Relaxed crystal structures

La5FePb3 (P63/mcm), relaxed in r2SCAN:
{"group": "P6_3/mcm", "cell": {"a": 9.7, "c": 7.184}, "sites": [["La", "4d", "1/3", "2/3", 0], ["La", "6g", 0.2482, 0, 0.25], ["Pb", "6g", 0.6084, 0, 0.25], ["Fe", "2b", 0, 0, 0]]}

LaFeSb3 (Pbcm), relaxed in r2SCAN:
{"group": "Pbcm", "cell": {"a": 13.487, "b": 6.302, "c": 6.011}, "sites": [["La", "4d", 0.3061, 0.0031, 0.25], ["Fe", "4c", 0.9102, 0.25, 0], ["Sb", "4d", 0.0609, 0.0988, 0.25], ["Sb", "4d", 0.2148, 0.5086, 0.25], ["Sb", "4c", 0.5011, 0.25, 0]]}

La2FeAs4 (P21), relaxed in r2SCAN:
{"group": "P2_1", "cell": {"a": 5.877, "b": 5.79, "c": 9.832, "beta": 88.82}, "sites": [["La", "2a", 0.494, 0.2489, 0.256], ["La", "2a", -0.008, 0.75, 0.2414], ["Fe", "2a", 0.7388, 0.0058, 0.0012], ["As", "2a", -0.0037, 0.2516, 0.1214], ["As", "2a", 0.4955, 0.751, 0.1296], ["As", "2a", 0.7834, 0.0358, 0.5024], ["As", "2a", 0.7792, 0.4704, 0.5024]]}

La3Mn2Fe2Si4 (I-4m2), relaxed in r2SCAN:
{"group": "I-4m2", "cell": {"a": 4.167, "c": 25.179}, "sites": [["La", "2a", 0, 0, 0], ["La", "4e", 0, 0, 0.3041], ["Mn", "4f", 0, 0.5, 0.1016], ["Fe", "4f", 0, 0.5, 0.8977], ["Si", "4e", 0, 0, 0.4495], ["Si", "4e", 0, 0, 0.1553]]}

La2FeAs4 (Fmm2), relaxed in r2SCAN:
{"group": "Fmm2", "cell": {"a": 8.283, "b": 8.267, "c": 19.502}, "sites": [["Fe", "8d", 0.2467, 0, 0], ["As", "4a", 0, 0, 0.0618], ["As", "4a", 0, 0, 0.5623], ["As", "8b", 0.25, 0.25, 0.938], ["La", "8b", 0.25, 0.25, 0.1264], ["La", "4a", 0, 0, 0.8667], ["La", "4a", 0, 0, 0.3797], ["As", "8d", 0.2208, 0, 0.2503], ["As", "8c", 0, 0.2229, 0.2504]]}

CaLaFeAs4 (Fmm2), relaxed in r2SCAN:
{"group": "Fmm2", "cell": {"a": 8.1, "b": 8.235, "c": 19.569}, "sites": [["Fe", "8d", 0.2457, 0, 0], ["As", "4a", 0, 0, 0.0685], ["As", "4a", 0, 0, 0.5663], ["As", "8b", 0.25, 0.25, 0.9445], ["La", "8b", 0.25, 0.25, 0.1294], ["Ca", "4a", 0, 0, 0.8674], ["Ca", "4a", 0, 0, 0.3826], ["As", "8d", 0.2198, 0, 0.2541], ["As", "8c", 0, 0.2184, 0.2561]]}
